Relaxed surfaces of Cs2Ba4CuZn4Si29 (I-4)

Miller indices refer to the conventional cell with roughly a = 10.6 Å, c = 15.0 Å. A slab's termination, or an adsorbate's site, needn't be the most stable one. Unless it was free, the lattice is the bulk crystal's, which may come from another functional.

A (101) slab (8 Ba, 4 Cs, 2 Cu, 58 Si and 8 Zn atoms), relaxed in r2SCAN with the first 39 atoms held:
80
Lattice="10.6511 0 0 5.3256 9.2389 0 0 0 32.6577" pbc="T T F"
Zn 12.712 4.987 12.441
Ba 2.588 1.582 12.526
Ba 8.063 1.589 12.515
Si 10.639 3.753 12.532
Si 8.571 4.966 12.48
Si 8.572 7.37 12.544
Si 12.73 7.402 12.542
Si 10.672 8.617 12.464
Si 5.326 3.099 13.588
Si 5.332 9.232 13.815
Si 5.333 0.797 14.393
Si 3.341 4.253 14.411
Si 7.31 4.262 14.399
Si 10.663 2.324 14.558
Si 7.316 8.086 14.562
Si 13.966 8.107 14.576
Zn 3.3 0.497 15.748
Si 7.308 0.504 15.729
Si 2.08 2.681 15.719
Si 4.099 6.102 15.732
Si 6.552 6.126 15.698
Zn 8.591 2.652 15.752
Cs 10.651 6.184 15.764
Ba 5.332 3.035 16.894
Cs 10.651 0.029 17.94
Si 4.086 0.083 17.993
Si 6.565 0.097 17.973
Si 2.079 3.548 17.962
Si 8.572 3.557 17.993
Si 3.335 5.69 17.96
Si 7.336 5.71 17.975
Si 8.669 7.345 19.129
Zn 12.677 7.361 19.116
Si 10.63 3.891 19.163
Si 3.349 1.993 19.333
Si 7.302 2.001 19.322
Si 5.319 5.37 19.289
Si 10.643 6.185 19.853
Cu 5.326 3.114 20.116
Ba 10.659 0.057 8.182
Cs 10.631 6.074 9.308
Si 3.228 0.548 9.432
Si 7.467 0.536 9.422
Si 8.617 2.546 9.39
Si 2.061 2.577 9.361
Si 6.481 6.267 9.415
Si 4.177 6.229 9.453
Si 3.372 4.221 10.411
Zn 7.346 4.281 10.394
Si 5.336 0.81 10.462
Si 10.671 2.262 10.577
Si 13.995 8.136 10.616
Si 7.312 8.164 10.6
Si 5.343 3.099 11.15
Cu 5.324 9.235 11.422
Ba 5.313 6.192 12.527
Ba 10.623 9.235 21.055
Si 8.587 1.227 21.228
Si 2.056 1.253 21.21
Si 10.666 2.485 21.183
Ba 2.712 4.677 21.153
Ba 7.964 4.714 21.166
Si 5.309 6.862 21.205
Zn 7.393 8.08 21.166
Si 13.887 8.057 21.21
Si 10.661 6.182 22.411
Si 5.346 3.094 22.502
Si 7.317 1.91 23.216
Si 3.273 1.986 23.22
Si 10.754 3.894 23.158
Si 5.431 5.42 23.187
Si 8.651 7.3 23.194
Si 12.634 7.361 23.167
Si 6.367 0.012 24.113
Si 4.11 0.006 24.21
Zn 3.201 5.538 24.246
Zn 8.561 3.691 24.258
Si 7.373 5.743 24.431
Si 12.64 3.506 24.484
Cs 5.422 9.217 24.45

A (101) slab (8 Ba, 4 Cs, 2 Cu, 58 Si and 8 Zn atoms), relaxed in r2SCAN with the first 40 atoms held:
80
Lattice="10.6511 0 0 5.3256 9.2389 0 0 0 32.7405" pbc="T T F"
Si 5.326 3.099 12.542
Si 5.332 9.232 12.769
Si 5.333 0.797 13.347
Si 3.341 4.253 13.365
Si 7.31 4.262 13.352
Si 10.663 2.324 13.512
Si 7.316 8.086 13.516
Si 13.966 8.107 13.53
Zn 3.3 0.497 14.702
Si 7.308 0.504 14.683
Si 2.08 2.681 14.673
Zn 8.591 2.652 14.705
Si 4.099 6.102 14.686
Si 6.552 6.126 14.651
Cs 10.651 6.184 14.718
Ba 5.332 3.035 15.847
Cs 10.651 0.029 16.894
Si 4.086 0.083 16.946
Si 6.565 0.097 16.927
Si 2.079 3.548 16.915
Si 8.572 3.557 16.946
Si 3.335 5.69 16.913
Si 7.336 5.71 16.928
Si 10.63 3.891 18.117
Si 8.669 7.345 18.082
Zn 12.677 7.361 18.069
Si 5.319 5.37 18.243
Si 3.349 1.993 18.287
Si 7.302 2.001 18.276
Si 10.643 6.185 18.807
Cu 5.326 3.114 19.069
Ba 5.319 0.052 20.076
Si 10.672 2.477 20.121
Zn 7.386 8.086 20.098
Si 13.896 8.066 20.137
Si 8.572 1.23 20.201
Si 2.079 1.262 20.199
Ba 2.738 4.688 20.172
Ba 7.913 4.681 20.183
Si 5.314 6.852 20.189
Cs 10.652 6.062 8.172
Si 7.489 0.544 8.439
Si 8.585 2.524 8.426
Si 2.085 2.574 8.399
Si 4.168 6.265 8.4
Si 6.449 6.292 8.406
Si 3.211 0.589 8.456
Zn 7.343 4.309 9.346
Si 5.346 0.822 9.426
Si 3.389 4.25 9.378
Si 10.669 2.195 9.464
Si 7.29 8.183 9.525
Si 13.982 8.124 9.573
Si 5.356 3.108 10.097
Cu 5.315 9.222 10.349
Si 10.63 3.723 11.426
Si 8.571 4.974 11.414
Zn 12.7 4.976 11.379
Si 10.662 8.62 11.414
Ba 5.301 6.197 11.503
Si 8.571 7.379 11.464
Si 12.704 7.389 11.491
Ba 2.589 1.57 11.558
Ba 8.059 1.574 11.567
Si 10.66 6.186 21.257
Si 5.335 3.106 21.469
Si 10.726 3.899 22.086
Si 8.647 7.306 22.13
Si 12.617 7.37 22.089
Si 7.3 1.918 22.202
Si 3.278 2.029 22.242
Si 5.415 5.417 22.229
Si 4.1 0.003 23.223
Si 6.388 0.001 23.158
Zn 8.497 3.756 23.177
Zn 3.196 5.513 23.206
Cs 5.42 9.206 23.329
Si 12.551 3.488 23.547
Si 7.36 5.864 23.548
Ba 10.513 6.135 24.541
